Relaxed structures from a DFT study of Rh(CH3CH(CH2)CH3)F3 adsorbed on Al/Rh-terminated RhAl(110)

They can include metastable forms and reference structures, such as a clean host or a free molecule. Learned potentials proposed many of the starting structures, and made any amorphous part.

A slab (Al32C4F3H9Rh33), relaxed in rev-vdW-DF2 with the first 32 atoms held:
81
Lattice="10.3569 0 0 -3.4523 9.7646 0 0 0 25" pbc="T T F"
Rh 0.863 1.221 6
Al 3.452 1.221 6
Rh 6.042 1.221 6
Al 8.631 1.221 6
Al 0 3.662 6
Rh 2.589 3.662 6
Al 5.178 3.662 6
Rh 7.768 3.662 6
Rh -0.863 6.103 6
Al 1.726 6.103 6
Rh 4.315 6.103 6
Al 6.905 6.103 6
Al -1.726 8.544 6
Rh 0.863 8.544 6
Al 3.452 8.544 6
Rh 6.042 8.544 6
Al 0 0 8.114
Rh 2.589 0 8.114
Al 5.178 0 8.114
Rh 7.768 0 8.114
Rh -0.863 2.441 8.114
Al 1.726 2.441 8.114
Rh 4.315 2.441 8.114
Al 6.905 2.441 8.114
Al -1.726 4.882 8.114
Rh 0.863 4.882 8.114
Al 3.452 4.882 8.114
Rh 6.042 4.882 8.114
Rh -2.589 7.324 8.114
Al 0 7.324 8.114
Rh 2.589 7.324 8.114
Al 5.179 7.324 8.114
Rh 0.865 1.224 10.155
Al 3.443 1.229 10.247
Rh 6.047 1.221 10.213
Al 8.608 1.205 10.219
Al 0.015 3.671 10.23
Rh 2.594 3.659 10.186
Al 5.183 3.651 10.245
Rh 7.773 3.658 10.208
Rh -0.869 6.101 10.214
Al 1.728 6.104 10.231
Rh 4.306 6.108 10.176
Al 6.911 6.091 10.231
Rh 0.87 8.543 10.183
Al 3.444 8.545 10.243
Rh 6.034 8.543 10.182
Al -1.717 8.558 10.229
Rh 2.589 0.032 12.244
Rh -0.844 2.397 12.17
Rh 0.903 4.877 12.21
Rh 6.032 4.884 12.217
Rh -2.597 7.354 12.221
Rh 4.294 2.438 12.26
Rh 2.586 7.32 12.25
Rh 4.31 9.748 12.262
Al 0.04 0.025 12.361
Al 5.167 0.011 12.421
Al 3.453 4.863 12.41
Al 5.173 7.303 12.357
Al 0.004 7.356 12.391
Al 8.619 4.903 12.602
Al 6.902 2.465 12.716
Al 1.699 2.422 12.873
F -1.398 4.831 14.323
H 4.518 9.467 14.369
F 7.297 2.537 14.488
F 1.16 2.602 14.601
Rh 9.391 2.563 14.681
H 0.134 0.227 14.864
H 6.239 7.733 15.01
C 9.614 0.699 15.365
C 4.984 9.496 15.411
H 4.639 7.36 15.719
C 5.473 8.079 15.726
H 6.959 1.149 16.198
H 3.03 9.202 16.318
C 7.331 0.136 16.385
H 9.966 0.939 16.396
H 5.934 8.054 16.727
H 7.717 0.091 17.417

A slab (Al32C4F3H9Rh33), relaxed in rev-vdW-DF2 with the first 32 atoms held:
81
Lattice="10.3569 0 0 -3.4523 9.7646 0 0 0 25" pbc="T T F"
Rh 0.863 1.221 6
Al 3.452 1.221 6
Rh 6.042 1.221 6
Al 8.631 1.221 6
Al 0 3.662 6
Rh 2.589 3.662 6
Al 5.178 3.662 6
Rh 7.768 3.662 6
Rh -0.863 6.103 6
Al 1.726 6.103 6
Rh 4.315 6.103 6
Al 6.905 6.103 6
Al -1.726 8.544 6
Rh 0.863 8.544 6
Al 3.452 8.544 6
Rh 6.042 8.544 6
Al 0 0 8.114
Rh 2.589 0 8.114
Al 5.178 0 8.114
Rh 7.768 0 8.114
Rh -0.863 2.441 8.114
Al 1.726 2.441 8.114
Rh 4.315 2.441 8.114
Al 6.905 2.441 8.114
Al -1.726 4.882 8.114
Rh 0.863 4.882 8.114
Al 3.452 4.882 8.114
Rh 6.042 4.882 8.114
Rh -2.589 7.324 8.114
Al 0 7.324 8.114
Rh 2.589 7.324 8.114
Al 5.179 7.324 8.114
Rh 0.867 1.213 10.184
Al 3.451 1.215 10.234
Rh 6.046 1.218 10.187
Al 8.62 1.225 10.246
Al -0.008 3.65 10.227
Al 5.173 3.646 10.23
Rh 2.591 3.667 10.215
Rh 7.763 3.658 10.159
Rh -0.859 6.108 10.178
Al 1.74 6.102 10.233
Rh 4.319 6.099 10.201
Al 6.912 6.135 10.206
Al -1.729 8.549 10.244
Rh 0.854 8.549 10.181
Al 3.463 8.541 10.247
Rh 6.039 8.543 10.209
Rh 4.337 2.402 12.209
Rh 9.467 2.435 12.241
Rh 0.838 4.879 12.22
Rh 6.084 4.901 12.161
Rh -2.577 7.324 12.241
Rh 2.592 7.329 12.223
Rh 2.586 -0.001 12.255
Rh 7.762 0.021 12.26
Al 1.7 2.426 12.387
Al 8.623 4.844 12.351
Al 0.01 7.332 12.38
Al 1.742 9.763 12.412
Al 6.891 9.761 12.425
Al 3.431 4.891 12.613
Al 6.915 2.485 12.847
Al 5.155 7.33 12.754
F 3.644 4.522 14.315
F 5.282 6.956 14.525
F 6.595 2.942 14.576
H 8.011 6.504 14.598
Rh 5.942 4.968 14.676
H -1.284 4.135 14.864
H 0.041 6.231 15.162
C 7.676 5.72 15.331
C -1.53 4.801 15.722
C -0.275 5.629 16.031
H 7.295 6.281 16.215
H 0.568 4.976 16.304
H 7.587 3.284 16.703
C 8.468 3.906 16.911
H -0.461 6.321 16.868
H -1.052 3.237 17.161
H 8.254 4.524 17.799

A slab (Al32C4F3H9Rh33), relaxed in rev-vdW-DF2 with the first 32 atoms held:
81
Lattice="10.3569 0 0 -3.4523 9.7646 0 0 0 25" pbc="T T F"
Rh 0.863 1.221 6
Al 3.452 1.221 6
Rh 6.042 1.221 6
Al 8.631 1.221 6
Al 0 3.662 6
Rh 2.589 3.662 6
Al 5.178 3.662 6
Rh 7.768 3.662 6
Rh -0.863 6.103 6
Al 1.726 6.103 6
Rh 4.315 6.103 6
Al 6.905 6.103 6
Al -1.726 8.544 6
Rh 0.863 8.544 6
Al 3.452 8.544 6
Rh 6.042 8.544 6
Al 0 0 8.114
Rh 2.589 0 8.114
Al 5.178 0 8.114
Rh 7.768 0 8.114
Rh -0.863 2.441 8.114
Al 1.726 2.441 8.114
Rh 4.315 2.441 8.114
Al 6.905 2.441 8.114
Al -1.726 4.882 8.114
Rh 0.863 4.882 8.114
Al 3.452 4.882 8.114
Rh 6.042 4.882 8.114
Rh -2.589 7.324 8.114
Al 0 7.324 8.114
Rh 2.589 7.324 8.114
Al 5.179 7.324 8.114
Rh 0.865 1.222 10.216
Al 3.425 1.203 10.205
Rh 6.045 1.226 10.154
Al 8.62 1.228 10.246
Al 0.004 3.653 10.249
Rh 2.59 3.663 10.199
Al 5.194 3.676 10.226
Rh 7.771 3.66 10.183
Rh -0.872 6.11 10.181
Al 1.732 6.091 10.234
Rh 4.312 6.099 10.213
Al 6.909 6.104 10.236
Al -1.732 8.544 10.25
Rh 0.856 8.54 10.181
Rh 6.05 8.542 10.185
Al 3.462 8.554 10.227
Rh 4.313 2.4 12.147
Rh 7.766 0.025 12.242
Rh 0.857 4.885 12.224
Rh 6.083 4.868 12.215
Rh 2.586 7.343 12.221
Al 5.224 0.012 12.34
Rh 9.456 2.437 12.259
Rh 7.766 7.322 12.258
Rh -0.861 9.761 12.257
Al 10.351 0.01 12.423
Al 8.631 4.862 12.412
Al -0.001 7.311 12.384
Al 5.18 7.348 12.392
Al 3.44 4.901 12.639
Al 1.699 2.47 12.715
Al 6.845 2.399 12.885
H 3.271 0.107 14.332
F 3.839 4.809 14.349
F 2.065 2.49 14.496
F 6.27 2.482 14.613
Rh 4.147 2.503 14.659
H 5.002 0.038 14.878
C 4.034 0.565 15.048
H -0.897 8.195 15.981
C 3.546 0.32 16.477
H 0.783 8.013 16.55
H 2.582 0.845 16.603
C -0.15 8.583 16.69
H 5.539 0.402 17.359
H 4.682 1.959 17.392
C 4.551 0.87 17.497
H -0.516 8.39 17.71
H 4.217 0.668 18.525

A slab (Al32C4F3H9Rh33), relaxed in rev-vdW-DF2 with the first 32 atoms held:
81
Lattice="10.3569 0 0 -3.4523 9.7646 0 0 0 25" pbc="T T F"
Rh 0.863 1.221 6
Al 3.452 1.221 6
Rh 6.042 1.221 6
Al 8.631 1.221 6
Al 0 3.662 6
Rh 2.589 3.662 6
Al 5.178 3.662 6
Rh 7.768 3.662 6
Rh -0.863 6.103 6
Al 1.726 6.103 6
Rh 4.315 6.103 6
Al 6.905 6.103 6
Al -1.726 8.544 6
Rh 0.863 8.544 6
Al 3.452 8.544 6
Rh 6.042 8.544 6
Al 0 0 8.114
Rh 2.589 0 8.114
Al 5.178 0 8.114
Rh 7.768 0 8.114
Rh -0.863 2.441 8.114
Al 1.726 2.441 8.114
Rh 4.315 2.441 8.114
Al 6.905 2.441 8.114
Al -1.726 4.882 8.114
Rh 0.863 4.882 8.114
Al 3.452 4.882 8.114
Rh 6.042 4.882 8.114
Rh -2.589 7.324 8.114
Al 0 7.324 8.114
Rh 2.589 7.324 8.114
Al 5.179 7.324 8.114
Rh 0.862 1.22 10.199
Al 3.448 1.229 10.248
Rh 6.038 1.223 10.183
Al 8.615 1.206 10.225
Al 0.027 3.679 10.205
Rh 2.587 3.66 10.216
Al 5.189 3.654 10.246
Rh 7.764 3.657 10.154
Rh -0.856 6.107 10.181
Al 1.732 6.103 10.25
Rh 4.307 6.105 10.185
Al 6.894 6.094 10.227
Rh 0.872 8.537 10.181
Al 3.448 8.543 10.236
Rh 6.044 8.548 10.213
Al -1.732 8.557 10.234
Rh -0.861 2.481 12.146
Rh 7.727 0.013 12.215
Rh 6.043 4.857 12.242
Rh 7.771 7.305 12.221
Rh -0.857 9.763 12.224
Rh 4.353 2.445 12.259
Rh 0.861 4.886 12.257
Al 8.585 4.87 12.339
Rh 2.59 7.325 12.258
Al 5.177 0.021 12.412
Al 3.458 4.872 12.423
Al 0 7.337 12.383
Al 5.177 7.3 12.392
Al -3.441 9.746 12.642
Al 1.753 2.413 12.717
Al 6.963 2.483 12.882
H 0.181 4.771 14.325
F 9.971 0.078 14.352
F 1.383 2.4 14.498
F 7.536 2.398 14.611
Rh -0.7 2.382 14.659
H -1.558 4.85 14.844
C -0.594 4.322 15.034
H 0.92 6.441 15.945
C -0.132 4.592 16.468
H -0.768 6.681 16.467
H 0.816 4.046 16.63
C 0.146 6.091 16.646
H 8.213 4.587 17.305
H 9.023 3.008 17.393
C -1.173 4.094 17.477
H 0.492 6.304 17.669
H -0.857 4.313 18.507

A slab (Al32C4F3H9Rh33), relaxed in rev-vdW-DF2 with the first 32 atoms held:
81
Lattice="10.3569 0 0 -3.4523 9.7646 0 0 0 25" pbc="T T F"
Rh 0.863 1.221 6
Al 3.452 1.221 6
Rh 6.042 1.221 6
Al 8.631 1.221 6
Al 0 3.662 6
Rh 2.589 3.662 6
Al 5.178 3.662 6
Rh 7.768 3.662 6
Rh -0.863 6.103 6
Al 1.726 6.103 6
Rh 4.315 6.103 6
Al 6.905 6.103 6
Al -1.726 8.544 6
Rh 0.863 8.544 6
Al 3.452 8.544 6
Rh 6.042 8.544 6
Al 0 0 8.114
Rh 2.589 0 8.114
Al 5.178 0 8.114
Rh 7.768 0 8.114
Rh -0.863 2.441 8.114
Al 1.726 2.441 8.114
Rh 4.315 2.441 8.114
Al 6.905 2.441 8.114
Al -1.726 4.882 8.114
Rh 0.863 4.882 8.114
Al 3.452 4.882 8.114
Rh 6.042 4.882 8.114
Rh -2.589 7.324 8.114
Al 0 7.324 8.114
Rh 2.589 7.324 8.114
Al 5.179 7.324 8.114
Rh 0.865 1.218 10.193
Rh 6.049 1.222 10.178
Al 8.646 1.219 10.241
Al 3.463 1.255 10.204
Al 0.011 3.657 10.248
Rh 2.583 3.664 10.205
Al 5.178 3.668 10.239
Rh 7.76 3.665 10.184
Rh -0.856 6.099 10.188
Al 1.717 6.111 10.249
Rh 4.32 6.097 10.185
Al 6.904 6.097 10.235
Al -1.737 8.523 10.222
Rh 0.86 8.541 10.159
Al 3.444 8.535 10.231
Rh 6.041 8.55 10.214
Rh 2.618 0.012 12.142
Rh -0.853 2.444 12.228
Rh 4.329 2.45 12.225
Rh -2.568 7.29 12.21
Rh 2.568 7.324 12.241
Rh 4.295 9.759 12.231
Rh 0.861 4.902 12.262
Rh 6.041 4.878 12.255
Al 6.913 2.442 12.399
Al -1.709 4.881 12.408
Al 3.442 4.883 12.423
Al 5.16 7.311 12.393
Al 1.712 9.741 12.384
Al 10.35 0.009 12.66
Al 1.72 2.436 12.757
Al 0.019 7.378 12.839
F -3.24 9.483 14.374
F 1.911 2.091 14.53
F -0.248 7.828 14.579
Rh 2.546 0.085 14.663
H 4.577 1.659 15.133
H 1.689 9.697 15.154
C 4.317 0.623 15.408
H 2.716 0.146 16.793
C 3.809 0.461 16.839
H 1.019 8.156 17.018
H 3.257 2.56 17.054
C 3.816 1.788 17.602
C 1.075 9.097 17.583
H 4.851 2.141 17.731
H 2.138 9.355 17.716
H 3.366 1.675 18.599
H 0.634 8.934 18.577
